Relaxed crystal structures

Ru2CuSn (P63/mmc), relaxed in r2SCAN:
{"group": "P6_3/mmc", "cell": {"a": 4.392, "c": 7.656}, "sites": [["Ru", "4f", "1/3", "2/3", 0.599], ["Cu", "2c", "1/3", "2/3", 0.25], ["Sn", "2a", 0, 0, 0]]}

Ru2CuSn (Fm-3m), relaxed in r2SCAN:
{"group": "Fm-3m", "cell": {"a": 6.166}, "sites": [["Ru", "8c", 0.25, 0.25, 0.25], ["Cu", "4b", 0.5, 0.5, 0.5], ["Sn", "4a", 0, 0, 0]]}

Ru2CuSn (Pma2), relaxed in r2SCAN:
{"group": "Pma2", "cell": {"a": 4.35, "b": 4.622, "c": 58.199}, "sites": [["Ru", "2c", 0.25, 0.1648, 0], ["Ru", "2c", 0.25, 0.6638, 0.0228], ["Ru", "2c", 0.25, 0.1675, 0.0457], ["Ru", "2c", 0.25, 0.6676, 0.0687], ["Ru", "2c", 0.25, 0.1674, 0.0922], ["Ru", "2c", 0.25, 0.6668, 0.1152], ["Ru", "2c", 0.25, 0.167, 0.1384], ["Ru", "2c", 0.25, 0.6683, 0.1619], ["Ru", "2c", 0.25, 0.1666, 0.1851], ["Ru", "2c", 0.25, 0.6672, 0.207], ["Ru", "2c", 0.25, 0.1888, 0.2314], ["Sn", "2c", 0.25, 0.7281, 0.2584], ["Ru", "2c", 0.25, 0.2489, 0.2873], ["Sn", "2c", 0.25, 0.7486, 0.3144], ["Ru", "2c", 0.25, 0.2499, 0.3428], ["Sn", "2c", 0.25, 0.7499, 0.3703], ["Ru", "2c", 0.25, 0.2499, 0.3983], ["Sn", "2c", 0.25, 0.75, 0.426], ["Ru", "2c", 0.25, 0.25, 0.454], ["Sn", "2c", 0.25, 0.75, 0.4818], ["Ru", "2c", 0.25, 0.25, 0.5097], ["Sn", "2c", 0.25, 0.75, 0.5375], ["Ru", "2c", 0.25, 0.25, 0.5654], ["Sn", "2c", 0.25, 0.75, 0.5933], ["Ru", "2c", 0.25, 0.2501, 0.621], ["Sn", "2c", 0.25, 0.75, 0.6491], ["Ru", "2c", 0.25, 0.25, 0.6767], ["Sn", "2c", 0.25, 0.7494, 0.705], ["Ru", "2c", 0.25, 0.2495, 0.7326], ["Sn", "2c", 0.25, 0.7371, 0.7612], ["Cu", "2c", 0.25, 0.1744, 0.7897], ["Cu", "2c", 0.25, 0.6646, 0.809], ["Cu", "2c", 0.25, 0.1626, 0.831], ["Cu", "2c", 0.25, 0.6592, 0.8513], ["Cu", "2c", 0.25, 0.1554, 0.8725], ["Cu", "2c", 0.25, 0.6541, 0.8933], ["Cu", "2c", 0.25, 0.1547, 0.9142], ["Cu", "2c", 0.25, 0.6556, 0.9352], ["Cu", "2c", 0.25, 0.1579, 0.956], ["Cu", "2c", 0.25, 0.6598, 0.9773]]}

Ru2CuSn (Pm), relaxed in r2SCAN:
{"group": "Pm", "cell": {"a": 4.658, "b": 4.349, "c": 57.899, "beta": 89.97}, "sites": [["Ru", "1a", 0.167, 0, 0], ["Ru", "1b", 0.8326, 0.5, -0.0001], ["Ru", "1a", 0.6681, 0, 0.0225], ["Ru", "1b", 0.3436, 0.5, 0.0239], ["Ru", "1a", 0.1722, 0, 0.0461], ["Ru", "1b", 0.8369, 0.5, 0.0455], ["Ru", "1a", 0.6705, 0, 0.0688], ["Ru", "1b", 0.338, 0.5, 0.0693], ["Ru", "1a", 0.1708, 0, 0.0924], ["Ru", "1b", 0.8373, 0.5, 0.0923], ["Ru", "1a", 0.671, 0, 0.1157], ["Ru", "1b", 0.3368, 0.5, 0.1157], ["Ru", "1a", 0.1704, 0, 0.139], ["Ru", "1b", 0.8377, 0.5, 0.139], ["Ru", "1a", 0.67, 0, 0.1621], ["Ru", "1b", 0.3374, 0.5, 0.1621], ["Ru", "1a", 0.1705, 0, 0.1853], ["Ru", "1b", 0.8366, 0.5, 0.1854], ["Ru", "1a", 0.6711, 0, 0.209], ["Ru", "1b", 0.3357, 0.5, 0.2089], ["Ru", "1a", 0.1697, 0, 0.2322], ["Ru", "1b", 0.8367, 0.5, 0.2322], ["Ru", "1a", 0.6693, 0, 0.2542], ["Ru", "1b", 0.337, 0.5, 0.2542], ["Ru", "1a", 0.1903, 0, 0.2786], ["Ru", "1b", 0.8156, 0.5, 0.2786], ["Sn", "1a", 0.7303, 0, 0.3056], ["Sn", "1b", 0.2755, 0.5, 0.3056], ["Ru", "1a", 0.2516, 0, 0.3346], ["Ru", "1b", 0.7534, 0.5, 0.3346], ["Sn", "1a", 0.7509, 0, 0.3618], ["Sn", "1b", 0.2538, 0.5, 0.3618], ["Ru", "1a", 0.2521, 0, 0.3902], ["Ru", "1b", 0.7522, 0.5, 0.3902], ["Sn", "1a", 0.7519, 0, 0.4178], ["Sn", "1b", 0.252, 0.5, 0.4178], ["Ru", "1a", 0.2516, 0, 0.4459], ["Ru", "1b", 0.7517, 0.5, 0.4459], ["Sn", "1a", 0.7515, 0, 0.4737], ["Sn", "1b", 0.2516, 0.5, 0.4737], ["Ru", "1a", 0.2514, 0, 0.5017], ["Ru", "1b", 0.7514, 0.5, 0.5017], ["Sn", "1a", 0.7513, 0, 0.5296], ["Sn", "1b", 0.2512, 0.5, 0.5296], ["Ru", "1a", 0.2511, 0, 0.5575], ["Ru", "1b", 0.7511, 0.5, 0.5575], ["Sn", "1a", 0.7509, 0, 0.5856], ["Sn", "1b", 0.2509, 0.5, 0.5856], ["Ru", "1a", 0.2506, 0, 0.6133], ["Ru", "1b", 0.7511, 0.5, 0.6133], ["Sn", "1a", 0.7503, 0, 0.6418], ["Sn", "1b", 0.2502, 0.5, 0.6416], ["Ru", "1a", 0.2512, 0, 0.6693], ["Ru", "1b", 0.7487, 0.5, 0.6693], ["Sn", "1a", 0.7385, 0, 0.6988], ["Sn", "1b", 0.2583, 0.5, 0.6976], ["Cu", "1a", 0.1977, 0, 0.7254], ["Cu", "1b", 0.864, 0.5, 0.7296], ["Cu", "1a", 0.6793, 0, 0.7464], ["Cu", "1b", 0.3659, 0.5, 0.7464], ["Sn", "1a", 0.1681, 0, 0.7705], ["Cu", "1b", 0.8151, 0.5, 0.7719], ["Cu", "1a", 0.6632, 0, 0.7947], ["Cu", "1b", 0.3425, 0.5, 0.7933], ["Cu", "1a", 0.1554, 0, 0.8163], ["Cu", "1b", 0.8405, 0.5, 0.8154], ["Cu", "1a", 0.687, 0, 0.8387], ["Sn", "1b", 0.3454, 0.5, 0.8391], ["Cu", "1a", 0.1533, 0, 0.8613], ["Cu", "1b", 0.8411, 0.5, 0.8629], ["Cu", "1a", 0.657, 0, 0.8828], ["Cu", "1b", 0.3449, 0.5, 0.8845], ["Sn", "1a", 0.1536, 0, 0.9069], ["Cu", "1b", 0.813, 0.5, 0.9069], ["Cu", "1a", 0.6568, 0, 0.9309], ["Cu", "1b", 0.3451, 0.5, 0.9293], ["Cu", "1a", 0.1499, 0, 0.9523], ["Cu", "1b", 0.8374, 0.5, 0.9507], ["Cu", "1a", 0.6914, 0, 0.9756], ["Sn", "1b", 0.3408, 0.5, 0.975]]}

Ru2CuSn (P3), relaxed in r2SCAN:
{"group": "P3", "cell": {"a": 4.585, "c": 64.902}, "sites": [["Ru", "3d", 0.3333, 0.0001, 0], ["Ru", "3d", 0.6667, 0.0001, 0.0323], ["Ru", "3d", 0.3332, 0.0001, 0.0655], ["Ru", "3d", 0.6667, 0, 0.0988], ["Ru", "3d", 0.3332, -0.0002, 0.1323], ["Ru", "3d", 0.6671, 0.001, 0.1654], ["Ru", "3d", 0.3341, 0.0003, 0.1976], ["Cu", "1c", "2/3", "1/3", 0.23], ["Sn", "1a", 0, 0, 0.2351], ["Ru", "1b", "1/3", "2/3", 0.2536], ["Sn", "1c", "2/3", "1/3", 0.2682], ["Ru", "1a", 0, 0, 0.2813], ["Sn", "1b", "1/3", "2/3", 0.2949], ["Ru", "1c", "2/3", "1/3", 0.3098], ["Sn", "1a", 0, 0, 0.3231], ["Ru", "1b", "1/3", "2/3", 0.3376], ["Sn", "1c", "2/3", "1/3", 0.3516], ["Ru", "1a", 0, 0, 0.3657], ["Sn", "1b", "1/3", "2/3", 0.3797], ["Ru", "1c", "2/3", "1/3", 0.3939], ["Sn", "1a", 0, 0, 0.4078], ["Ru", "1b", "1/3", "2/3", 0.422], ["Sn", "1c", "2/3", "1/3", 0.436], ["Ru", "1a", 0, 0, 0.4502], ["Sn", "1b", "1/3", "2/3", 0.4642], ["Ru", "1c", "2/3", "1/3", 0.4783], ["Sn", "1a", 0, 0, 0.4924], ["Ru", "1b", "1/3", "2/3", 0.5065], ["Sn", "1c", "2/3", "1/3", 0.5206], ["Ru", "1a", 0, 0, 0.5347], ["Sn", "1b", "1/3", "2/3", 0.5488], ["Ru", "1c", "2/3", "1/3", 0.5628], ["Sn", "1a", 0, 0, 0.577], ["Ru", "1b", "1/3", "2/3", 0.591], ["Sn", "1c", "2/3", "1/3", 0.6052], ["Ru", "1a", 0, 0, 0.6191], ["Sn", "1b", "1/3", "2/3", 0.6333], ["Ru", "1c", "2/3", "1/3", 0.6473], ["Sn", "1a", 0, 0, 0.6614], ["Ru", "1b", "1/3", "2/3", 0.6754], ["Sn", "1c", "2/3", "1/3", 0.6899], ["Ru", "1a", 0, 0, 0.7033], ["Sn", "1b", "1/3", "2/3", 0.7181], ["Ru", "1c", "2/3", "1/3", 0.7318], ["Sn", "1a", 0, 0, 0.7453], ["Ru", "1b", "1/3", "2/3", 0.7593], ["Sn", "1c", "2/3", "1/3", 0.7771], ["Cu", "1a", 0, 0, 0.7841], ["Cu", "3d", 0.3403, -0.0016, 0.8131], ["Cu", "1a", 0, 0, 0.8433], ["Cu", "1b", "1/3", "2/3", 0.844], ["Cu", "1c", "2/3", "1/3", 0.8439], ["Cu", "3d", 0.6691, 0.0007, 0.8744], ["Cu", "3d", 0.3342, -0.0009, 0.9052], ["Cu", "1a", 0, 0, 0.9358], ["Cu", "1b", "1/3", "2/3", 0.936], ["Cu", "1c", "2/3", "1/3", 0.9359], ["Cu", "3d", 0.6677, 0.0007, 0.9667]]}

Ru2CuSn (Pbcm), relaxed in r2SCAN:
{"group": "Pbcm", "cell": {"a": 11.134, "b": 4.795, "c": 4.454}, "sites": [["Ru", "4d", 0.0537, 0.0851, 0.25], ["Ru", "4d", 0.1791, 0.565, 0.25], ["Cu", "4d", 0.4496, 0.5743, 0.25], ["Sn", "4d", 0.3105, 0.0411, 0.25]]}

Ru2CuSn (P3), relaxed in r2SCAN:
{"group": "P3", "cell": {"a": 4.582, "c": 65.777}, "sites": [["Ru", "3d", 0.3332, 0.0001, 0], ["Ru", "3d", 0.6666, 0.0001, 0.0319], ["Ru", "3d", 0.3332, 0, 0.0646], ["Ru", "3d", 0.6669, 0.0001, 0.0976], ["Ru", "3d", 0.3336, 0.0002, 0.1305], ["Ru", "3d", 0.6661, -0.0001, 0.1631], ["Ru", "3d", 0.3386, -0.0013, 0.1955], ["Ru", "1c", "2/3", "1/3", 0.2294], ["Sn", "1a", 0, 0, 0.244], ["Ru", "1b", "1/3", "2/3", 0.228], ["Sn", "1c", "2/3", "1/3", 0.2713], ["Ru", "1a", 0, 0, 0.2872], ["Sn", "1b", "1/3", "2/3", 0.2979], ["Ru", "1c", "2/3", "1/3", 0.3142], ["Sn", "1a", 0, 0, 0.3275], ["Ru", "1b", "1/3", "2/3", 0.3415], ["Sn", "1c", "2/3", "1/3", 0.355], ["Ru", "1a", 0, 0, 0.3693], ["Sn", "1b", "1/3", "2/3", 0.3828], ["Ru", "1c", "2/3", "1/3", 0.397], ["Sn", "1a", 0, 0, 0.4107], ["Ru", "1b", "1/3", "2/3", 0.4247], ["Sn", "1c", "2/3", "1/3", 0.4385], ["Ru", "1a", 0, 0, 0.4525], ["Sn", "1b", "1/3", "2/3", 0.4663], ["Ru", "1c", "2/3", "1/3", 0.4803], ["Sn", "1a", 0, 0, 0.4942], ["Ru", "1b", "1/3", "2/3", 0.5081], ["Sn", "1c", "2/3", "1/3", 0.522], ["Ru", "1a", 0, 0, 0.5359], ["Sn", "1b", "1/3", "2/3", 0.5498], ["Ru", "1c", "2/3", "1/3", 0.5637], ["Sn", "1a", 0, 0, 0.5777], ["Ru", "1b", "1/3", "2/3", 0.5915], ["Sn", "1c", "2/3", "1/3", 0.6055], ["Ru", "1a", 0, 0, 0.6192], ["Sn", "1b", "1/3", "2/3", 0.6334], ["Ru", "1c", "2/3", "1/3", 0.6469], ["Sn", "1a", 0, 0, 0.6612], ["Ru", "1b", "1/3", "2/3", 0.6748], ["Sn", "1c", "2/3", "1/3", 0.689], ["Ru", "1a", 0, 0, 0.7021], ["Sn", "1b", "1/3", "2/3", 0.7181], ["Ru", "1c", "2/3", "1/3", 0.7294], ["Sn", "1a", 0, 0, 0.7446], ["Cu", "1b", "1/3", "2/3", 0.7864], ["Sn", "1c", "2/3", "1/3", 0.7741], ["Cu", "1a", 0, 0, 0.7848], ["Cu", "3d", 0.3341, 0.0068, 0.8155], ["Cu", "1a", 0, 0, 0.8457], ["Cu", "1b", "1/3", "2/3", 0.8455], ["Cu", "1c", "2/3", "1/3", 0.846], ["Cu", "3d", 0.6666, -0.0014, 0.8761], ["Cu", "3d", 0.3346, 0.0011, 0.9064], ["Cu", "1a", 0, 0, 0.9367], ["Cu", "1b", "1/3", "2/3", 0.9367], ["Cu", "1c", "2/3", "1/3", 0.9369], ["Cu", "3d", 0.6665, -0.0005, 0.9671]]}

Ru2CuSn (P3), relaxed in r2SCAN:
{"group": "P3", "cell": {"a": 4.582, "c": 65.757}, "sites": [["Ru", "3d", 0.3335, 0.0003, 0], ["Ru", "1a", 0, 0, 0.032], ["Ru", "1b", "1/3", "2/3", 0.0319], ["Ru", "1c", "2/3", "1/3", 0.0319], ["Ru", "3d", 0.3339, -0.0003, 0.0646], ["Ru", "1a", 0, 0, 0.098], ["Ru", "1b", "1/3", "2/3", 0.0974], ["Ru", "1c", "2/3", "1/3", 0.0975], ["Ru", "3d", 0.3333, 0.0002, 0.1305], ["Ru", "1a", 0, 0, 0.1637], ["Ru", "1b", "1/3", "2/3", 0.163], ["Ru", "1c", "2/3", "1/3", 0.1632], ["Ru", "3d", 0.3297, -0.0009, 0.1956], ["Ru", "1c", "2/3", "1/3", 0.2286], ["Sn", "1a", 0, 0, 0.2439], ["Ru", "1b", "1/3", "2/3", 0.2275], ["Sn", "1c", "2/3", "1/3", 0.271], ["Ru", "1a", 0, 0, 0.287], ["Sn", "1b", "1/3", "2/3", 0.2977], ["Ru", "1c", "2/3", "1/3", 0.314], ["Sn", "1a", 0, 0, 0.3272], ["Ru", "1b", "1/3", "2/3", 0.3412], ["Sn", "1c", "2/3", "1/3", 0.3547], ["Ru", "1a", 0, 0, 0.3691], ["Sn", "1b", "1/3", "2/3", 0.3825], ["Ru", "1c", "2/3", "1/3", 0.3968], ["Sn", "1a", 0, 0, 0.4105], ["Ru", "1b", "1/3", "2/3", 0.4245], ["Sn", "1c", "2/3", "1/3", 0.4383], ["Ru", "1a", 0, 0, 0.4523], ["Sn", "1b", "1/3", "2/3", 0.4661], ["Ru", "1c", "2/3", "1/3", 0.48], ["Sn", "1a", 0, 0, 0.4939], ["Ru", "1b", "1/3", "2/3", 0.5078], ["Sn", "1c", "2/3", "1/3", 0.5218], ["Ru", "1a", 0, 0, 0.5356], ["Sn", "1b", "1/3", "2/3", 0.5496], ["Ru", "1c", "2/3", "1/3", 0.5634], ["Sn", "1a", 0, 0, 0.5775], ["Ru", "1b", "1/3", "2/3", 0.5913], ["Sn", "1c", "2/3", "1/3", 0.6053], ["Ru", "1a", 0, 0, 0.619], ["Sn", "1b", "1/3", "2/3", 0.6332], ["Ru", "1c", "2/3", "1/3", 0.6467], ["Sn", "1a", 0, 0, 0.661], ["Ru", "1b", "1/3", "2/3", 0.6746], ["Sn", "1c", "2/3", "1/3", 0.6888], ["Ru", "1a", 0, 0, 0.7019], ["Sn", "1b", "1/3", "2/3", 0.7179], ["Ru", "1c", "2/3", "1/3", 0.7293], ["Sn", "1a", 0, 0, 0.7444], ["Cu", "1b", "1/3", "2/3", 0.7865], ["Sn", "1c", "2/3", "1/3", 0.7738], ["Cu", "1a", 0, 0, 0.7848], ["Cu", "3d", 0.3345, 0.0065, 0.8155], ["Cu", "3d", 0.6649, -0.0003, 0.8457], ["Cu", "1a", 0, 0, 0.876], ["Cu", "1b", "1/3", "2/3", 0.8761], ["Cu", "1c", "2/3", "1/3", 0.876], ["Cu", "3d", 0.3337, 0.0005, 0.9064], ["Cu", "3d", 0.6665, -0.0006, 0.9367], ["Cu", "1a", 0, 0, 0.9671], ["Cu", "1b", "1/3", "2/3", 0.9671], ["Cu", "1c", "2/3", "1/3", 0.967]]}

Ru2CuSn (Ama2), relaxed in r2SCAN:
{"group": "Ama2", "cell": {"a": 4.275, "b": 53.728, "c": 5.383}, "sites": [["Ru", "4b", 0.25, 0.015, 0.0022], ["Ru", "4b", 0.25, 0.015, 0.5003], ["Ru", "4b", 0.25, 0.0576, 0.2521], ["Ru", "4b", 0.25, 0.0571, 0.7511], ["Ru", "4b", 0.25, 0.2832, 0.7424], ["Ru", "4b", 0.25, 0.3371, 0.508], ["Ru", "4b", 0.25, 0.4279, 0.0032], ["Ru", "4b", 0.25, 0.4281, 0.5], ["Ru", "4b", 0.25, 0.4701, 0.7508], ["Ru", "4b", 0.25, 0.4704, 0.2511], ["Cu", "4b", 0.25, 0.1005, 0.512], ["Cu", "4b", 0.25, 0.0999, 0.9881], ["Cu", "4b", 0.25, 0.2277, 0.53], ["Cu", "4b", 0.25, 0.3385, 0.9963], ["Cu", "4b", 0.25, 0.3842, 0.2485], ["Sn", "4b", 0.25, 0.1469, 0.7568], ["Sn", "4b", 0.25, 0.182, 0.2517], ["Sn", "4b", 0.25, 0.239, 0.0066], ["Sn", "4b", 0.25, 0.2956, 0.2457], ["Sn", "4b", 0.25, 0.3821, 0.745]]}

Ru2CuSn (P21/m), no spin, relaxed in r2SCAN:
{"group": "P2_1/m", "cell": {"a": 5.44, "b": 4.251, "c": 47.928, "beta": 90.06}, "sites": [["Cu", "2e", 0.2522, 0.25, 0.6788], ["Sn", "2e", 0.7473, 0.25, 0.6813], ["Ru", "2e", 0.4961, 0.25, 0.7355], ["Cu", "2e", 0.9822, 0.25, 0.7331], ["Sn", "2e", 0.2201, 0.25, 0.7816], ["Cu", "2e", 0.2573, 0.25, 0.8351], ["Sn", "2e", 0.7587, 0.25, 0.831], ["Ru", "2e", -0.0009, 0.25, 0.8866], ["Cu", "2e", 0.5175, 0.25, 0.8829], ["Sn", "2e", 0.2812, 0.25, 0.9323], ["Cu", "2e", 0.2418, 0.25, 0.9859], ["Sn", "2e", 0.7402, 0.25, 0.9819], ["Ru", "2e", 0.501, 0.25, 0.0377], ["Cu", "2e", 0.9829, 0.25, 0.0337], ["Sn", "2e", 0.2178, 0.25, 0.0832], ["Cu", "2e", 0.2587, 0.25, 0.1368], ["Sn", "2e", 0.7594, 0.25, 0.1327], ["Ru", "2e", 0.0012, 0.25, 0.1886], ["Cu", "2e", 0.5193, 0.25, 0.1846], ["Sn", "2e", 0.287, 0.25, 0.234], ["Cu", "2e", 0.2388, 0.25, 0.2871], ["Sn", "2e", 0.7462, 0.25, 0.2853], ["Ru", "2e", 0.9919, 0.25, 0.3378], ["Ru", "2e", 0.509, 0.25, 0.3381], ["Ru", "2e", 0.2485, 0.25, 0.3853], ["Ru", "2e", 0.7491, 0.25, 0.3858], ["Ru", "2e", 0.0003, 0.25, 0.4351], ["Ru", "2e", 0.4986, 0.25, 0.4351], ["Ru", "2e", 0.2499, 0.25, 0.4837], ["Ru", "2e", 0.7499, 0.25, 0.4836], ["Ru", "2e", 0.0002, 0.25, 0.5324], ["Ru", "2e", 0.5004, 0.25, 0.5324], ["Ru", "2e", 0.2506, 0.25, 0.5817], ["Ru", "2e", 0.7509, 0.25, 0.5819], ["Ru", "2e", 0.4996, 0.25, 0.6289], ["Ru", "2e", 0.0035, 0.25, 0.6291]]}
